Relaxed crystal structures

LiSbO2 (C2/c), relaxed in r2SCAN+D4:
{"group": "C2/c", "cell": {"a": 6.958, "b": 8.745, "c": 5.256, "beta": 130.41}, "sites": [["Li", "4e", 0, 0.0463, 0.25], ["Sb", "4e", 0, 0.6061, 0.25], ["O", "8f", 0.2307, 0.4654, 0.262]]}

Li2TeCl6 (P-31m), relaxed in r2SCAN+D4:
{"group": "P-31m", "cell": {"a": 6.403, "c": 5.952}, "sites": [["Li", "2c", "1/3", "2/3", 0], ["Te", "1a", 0, 0, 0], ["Cl", "6k", 0.3326, 0, 0.238]]}

LiPH2Se2 (C2/m), relaxed in r2SCAN+D4:
{"group": "C2/m", "cell": {"a": 10.27, "b": 6.932, "c": 6.59, "beta": 109.95}, "sites": [["Li", "4g", 0, 0.2431, 0], ["P", "4i", 0.2989, 0, 0.2687], ["H", "8j", 0.1245, 0.341, 0.6178], ["Se", "4i", 0.101, 0, 0.3199], ["Se", "4i", 0.3012, 0, 0.9414]]}

LiAgCl4 (C2/c), relaxed in r2SCAN+D4:
{"group": "C2/c", "cell": {"a": 12.66, "b": 3.817, "c": 12.5, "beta": 116.8}, "sites": [["Li", "4e", 0, 0.4422, 0.25], ["Ag", "4a", 0, 0, 0], ["Cl", "8f", 0.1134, 0.0407, 0.8972], ["Cl", "8f", 0.1332, 0.3607, 0.1513]]}

LiH2SeI (Pmma), relaxed in r2SCAN+D4:
{"group": "Pmma", "cell": {"a": 7.35, "b": 4.277, "c": 6.694}, "sites": [["Li", "2a", 0, 0, 0], ["H", "4k", 0.25, 0.2441, 0.4613], ["Se", "2e", 0.25, 0, 0.3058], ["I", "2f", 0.25, 0.5, 0.8451]]}

LiH2SeI (P21), relaxed in r2SCAN+D4:
{"group": "P2_1", "cell": {"a": 4.429, "b": 7.284, "c": 7.402, "beta": 95.88}, "sites": [["Li", "2a", 0.2458, 0, 0.0827], ["I", "2a", 0.29, 0.3731, 0.0999], ["Se", "2a", 0.1107, 0.8553, 0.3927], ["H", "2a", 0.2011, 0.6747, 0.3258], ["H", "2a", 0.3757, 0.8618, 0.53]]}

LiH2SeI (Pmma), relaxed in optB86b-vdW:
{"group": "Pmma", "cell": {"a": 7.313, "b": 4.265, "c": 6.633}, "sites": [["Li", "2a", 0, 0, 0], ["H", "4k", 0.25, 0.2475, 0.465], ["Se", "2e", 0.25, 0, 0.3045], ["I", "2f", 0.25, 0.5, 0.8441]]}

LiH2SeI (P21), relaxed in optB86b-vdW:
{"group": "P2_1", "cell": {"a": 4.379, "b": 7.198, "c": 7.382, "beta": 96.82}, "sites": [["Li", "2a", 0.2387, 0, 0.0869], ["I", "2a", 0.3049, 0.3765, 0.1066], ["Se", "2a", 0.0837, 0.8549, 0.3916], ["H", "2a", 0.1857, 0.6707, 0.3251], ["H", "2a", 0.3528, 0.8627, 0.5369]]}

LiPH2S2 (C2/m), relaxed in r2SCAN+D4:
{"group": "C2/m", "cell": {"a": 9.917, "b": 6.649, "c": 6.34, "beta": 108.52}, "sites": [["Li", "4g", 0, 0.2434, 0], ["P", "4i", 0.2947, 0, 0.2701], ["H", "8j", 0.1297, 0.3342, 0.6106], ["S", "4i", 0.1008, 0, 0.3068], ["S", "4i", 0.3098, 0, 0.9617]]}
